Relaxed crystal structures

Hf4TiN5 (I4/m), relaxed in r2SCAN:
{"group": "I4/m", "cell": {"a": 7.09, "c": 4.479}, "sites": [["Ti", "2a", 0, 0, 0], ["Hf", "8h", 0.2015, 0.3961, 0], ["N", "8h", 0.0994, 0.6994, 0], ["N", "2b", 0, 0, 0.5]]}

Hf15N16 (Im-3m), relaxed in r2SCAN:
{"group": "Im-3m", "cell": {"a": 9.023}, "sites": [["Hf", "6b", 0, 0.5, 0.5], ["Hf", "24h", 0, 0.2457, 0.2457], ["N", "12e", 0.2562, 0, 0], ["N", "8c", 0.25, 0.25, 0.25], ["N", "12d", 0.25, 0, 0.5]]}

Hf12N13 (R-3), relaxed in r2SCAN:
{"group": "R-3", "cell": {"a": 11.497, "c": 7.812}, "sites": [["Hf", "18f", 0.9281, 0.2247, -0.0032], ["Hf", "18f", 0.8232, 0.8724, 0.3276], ["N", "18f", 0.8683, 0.0542, 0.1758], ["N", "18f", 0.64, 0.7424, 0.1672], ["N", "3b", 0, 0, 0.5]]}

Hf12N13 (I4/m), relaxed in r2SCAN:
{"group": "I4/m", "cell": {"a": 11.533, "c": 4.48}, "sites": [["Hf", "8h", 0.2265, 0.1487, 0], ["Hf", "8h", 0.3899, 0.9196, 0], ["Hf", "8h", 0.4622, 0.3178, 0], ["N", "8h", 0.2014, 0.9585, 0], ["N", "8h", 0.4191, 0.117, 0], ["N", "8h", 0.2699, 0.3462, 0], ["N", "2b", 0, 0, 0.5]]}

Hf12N13 (R-3), relaxed in PBEsol:
{"group": "R-3", "cell": {"a": 11.435, "c": 7.771}, "sites": [["Hf", "18f", 0.9277, 0.2253, -0.0031], ["Hf", "18f", 0.823, 0.8724, 0.3282], ["N", "18f", 0.8689, 0.054, 0.1748], ["N", "18f", 0.6402, 0.7425, 0.1671], ["N", "3b", 0, 0, 0.5]]}

Hf12N13 (P-1), relaxed in r2SCAN:
{"group": "P-1", "cell": {"a": 5.53, "b": 7.125, "c": 8.437, "alpha": 65.05, "beta": 90.02, "gamma": 97.44}, "sites": [["Hf", "2i", 0.8469, 0.0762, 0.6236], ["Hf", "2i", 0.7118, 0.152, 0.2264], ["Hf", "2i", 0.5354, 0.2209, 0.8509], ["Hf", "2i", 0.3891, 0.3103, 0.4541], ["Hf", "2i", 0.2329, 0.3726, 0.074], ["Hf", "2i", 0.0723, 0.451, 0.7002], ["N", "1f", 0.5, 0, 0.5], ["N", "2i", 0.3622, 0.0773, 0.1201], ["N", "2i", 0.2, 0.1602, 0.7209], ["N", "2i", 0.0425, 0.2328, 0.3468], ["N", "2i", 0.8789, 0.3193, 0.9603], ["N", "2i", 0.7293, 0.3861, 0.5764], ["N", "2i", 0.5791, 0.4617, 0.1897]]}

Hf12N13 (P31m), relaxed in r2SCAN:
{"group": "P31m", "cell": {"a": 5.5, "c": 34.281}, "sites": [["Hf", "1a", 0, 0, 0], ["Hf", "2b", "1/3", "2/3", -0.0002], ["N", "3c", 0.3335, 0, 0.041], ["Hf", "3c", 0.6667, 0, 0.0776], ["N", "1a", 0, 0, 0.1145], ["N", "2b", "1/3", "2/3", 0.1146], ["Hf", "3c", 0.334, 0, 0.1558], ["N", "1a", 0, 0, 0.1959], ["N", "2b", "1/3", "2/3", 0.1968], ["Hf", "3c", 0.6735, 0, 0.2331], ["N", "3c", 0.3486, 0, 0.2698], ["Hf", "2b", "1/3", "2/3", 0.3091], ["N", "3c", 0.6515, 0, 0.3479], ["Hf", "3c", 0.3264, 0, 0.3847], ["N", "1a", 0, 0, 0.4218], ["N", "2b", "1/3", "2/3", 0.421], ["Hf", "3c", 0.6652, 0, 0.4622], ["N", "1a", 0, 0, 0.5027], ["N", "2b", "1/3", "2/3", 0.5032], ["Hf", "3c", 0.3274, 0, 0.5401], ["N", "3c", 0.6505, 0, 0.5754], ["Hf", "2b", "1/3", "2/3", 0.6181], ["N", "3c", 0.3567, 0, 0.6534], ["Hf", "3c", 0.6889, 0, 0.6928], ["N", "3c", 0.3551, 0, 0.7316], ["Hf", "2b", "1/3", "2/3", 0.7673], ["N", "3c", 0.6523, 0, 0.8095], ["Hf", "3c", 0.3234, 0, 0.8441], ["N", "1a", 0, 0, 0.8844], ["N", "2b", "1/3", "2/3", 0.8836], ["Hf", "3c", 0.6678, 0, 0.922], ["N", "3c", 0.3332, 0, 0.9591]]}
